Relaxed structures: In0.3125Ga0.6875As/In0.4375Al0.5625As0.5P0.5 on In0.2Ga0.8As(001)

Each layer is strained to the substrate's lattice, and an alloy is one quasirandom cell.

Bulk In0.3125Ga0.6875As, strained in its (001) plane (16 As, 11 Ga and 5 In atoms), relaxed in r2SCAN+rVV10:
32
Lattice="8.1148 0 0 0 8.1148 0 0 0 11.6766" pbc="T T T"
In 0.009 4.094 0.727
Ga 4.055 4.101 0.731
In 0.011 8.073 0.728
In 4.05 8.084 0.73
As 5.996 4.167 2.208
As 2.12 4.058 2.278
As 6.089 8.01 2.302
As 2.03 0.005 2.372
Ga 2.047 2.048 3.74
In 6.073 2.053 3.722
Ga 2.045 6.069 3.726
Ga 6.07 6.066 3.722
As 4.072 6.083 5.135
As 8.1 6.067 5.113
As 0.088 2.039 5.219
As 3.972 2.03 5.241
Ga 4.059 4.088 6.567
Ga 8.112 4.086 6.567
Ga 4.057 8.081 6.568
Ga 8.112 8.079 6.568
As 2.03 4.156 7.919
As 2.041 8.012 7.942
As 6.068 0.001 8
As 6.082 4.056 7.977
In 2.05 2.042 9.416
Ga 6.063 2.046 9.417
Ga 2.047 6.068 9.4
Ga 6.066 6.07 9.403
As 0.013 6.084 10.74
As 4.041 6 10.835
As 8.018 2.025 10.857
As 4.149 2.126 10.953

Bulk In0.4375Al0.5625As0.5P0.5, strained in its (001) plane (9 Al, 8 As, 7 In and 8 P atoms), relaxed in r2SCAN+rVV10:
32
Lattice="8.1148 0 0 0 8.1148 0 0 0 11.4769" pbc="T T T"
In 8.076 0.077 0.616
Al 4.093 0.037 0.671
Al 4.132 4.018 0.714
Al 8.028 3.974 0.654
As 2.018 4.036 1.966
As 2.119 0.01 2.063
P 6.085 3.923 2.082
As 5.99 0.117 2.182
Al 6.051 2.093 3.612
In 6.074 6.013 3.559
In 2.044 6.056 3.61
In 2.087 2.052 3.655
P 8.003 2.05 4.933
P 8.101 6.07 5.046
P 4.196 2.057 5.13
As 4.078 6.068 5.251
In 8.032 0.036 6.462
Al 4.141 0.086 6.516
In 8.077 4.023 6.513
Al 4.093 3.977 6.552
As 2.107 0.124 7.892
P 2.123 3.932 7.869
P 6 0.02 8.006
P 5.985 4.044 7.983
Al 6.084 2.05 9.303
Al 2.019 2.094 9.338
In 2.081 6.029 9.305
Al 6.037 6.074 9.262
P 8.094 2.144 10.6
As 4.067 2.043 10.729
As 7.994 5.976 10.708
As 4.188 6.075 10.849

A superlattice of the two layers (13 Al, 36 As, 15 Ga, 20 In and 12 P atoms), relaxed in r2SCAN:
96
Lattice="8.1148 0 0 0 8.1148 0 0 0 34.7324" pbc="T T T"
In 0.006 0.011 0.744
In 4.053 0.058 0.784
In 0.017 4.058 0.783
Ga 4.052 4.026 0.852
As 6.015 4.135 2.277
As 6.099 8.035 2.338
As 2.018 0.029 2.404
As 2.106 4.027 2.356
Ga 2.044 6.077 3.748
Ga 6.073 6.071 3.741
Ga 2.035 2.037 3.812
In 6.089 2.044 3.798
As 8.101 6.073 5.135
As 4.073 6.086 5.154
As 0.092 2.035 5.288
As 3.974 2.025 5.287
Ga -0.001 4.097 6.599
Ga 4.059 4.093 6.594
Ga 4.06 8.076 6.598
Ga 8.114 8.07 6.603
As 2.032 4.159 7.943
As 6.083 4.06 8.002
As 2.042 8.009 7.962
As 6.072 8.111 8.021
In 2.047 2.037 9.431
Ga 6.068 2.04 9.431
Ga 2.047 6.071 9.413
Ga 6.071 6.074 9.418
As 0.015 6.086 10.75
As 4.043 6.012 10.828
As 8.019 2.015 10.877
As 4.151 2.11 10.956
In 0.012 4.096 12.404
Ga 4.059 4.106 12.364
In 0.018 8.061 12.426
In 4.049 8.073 12.422
As 5.977 4.177 13.844
As 2.147 4.067 13.909
As 6.09 7.985 13.99
As 2.035 8.102 14.07
In 6.052 2.065 15.342
Ga 2.074 2.076 15.366
Ga 2.067 6.032 15.41
Ga 6.051 6.033 15.404
As 0.092 2.156 16.773
As 8.1 5.945 16.755
As 3.975 2.034 16.893
As 4.075 6.06 16.863
Al 4.057 8.108 18.23
In 8.109 8.112 18.209
Al 4.094 4.043 18.279
Al 8.075 4.038 18.292
P 6.071 3.948 19.625
As 2.038 4.07 19.601
As 5.979 0.099 19.711
As 2.129 8.098 19.675
Al 6.046 2.092 21.137
In 6.057 6.019 21.124
In 2.088 2.047 21.227
In 2.061 6.063 21.247
P 7.989 2.049 22.474
P 8.082 6.07 22.614
P 4.206 2.057 22.679
As 4.099 6.07 22.848
In 8.023 0.041 24.012
Al 4.145 0.097 24.073
Al 4.098 3.967 24.112
In 8.068 4.017 24.065
As 2.105 0.128 25.429
P 2.12 3.931 25.413
P 5.984 4.041 25.536
P 5.997 0.024 25.552
Al 6.082 2.046 26.838
In 2.084 6.035 26.845
Al 6.034 6.079 26.797
Al 2.019 2.092 26.874
P 8.089 2.134 28.116
As 7.989 5.991 28.235
As 4.071 2.041 28.255
As 4.193 6.081 28.388
In 8.063 0.086 29.631
Al 8.015 3.969 29.617
Al 4.098 0.047 29.681
Al 4.144 4.013 29.709
As 1.999 4.021 30.894
As 2.117 0.033 31.055
P 6.104 3.917 31.072
As 5.981 0.137 31.212
In 2.013 6.031 32.518
In 6.094 6.006 32.542
In 2.063 2.089 32.628
Al 6.062 2.12 32.643
P 8.022 2.053 33.974
P 0.014 6.077 34.017
P 4.155 2.174 34.095
As 4.034 5.968 34.129
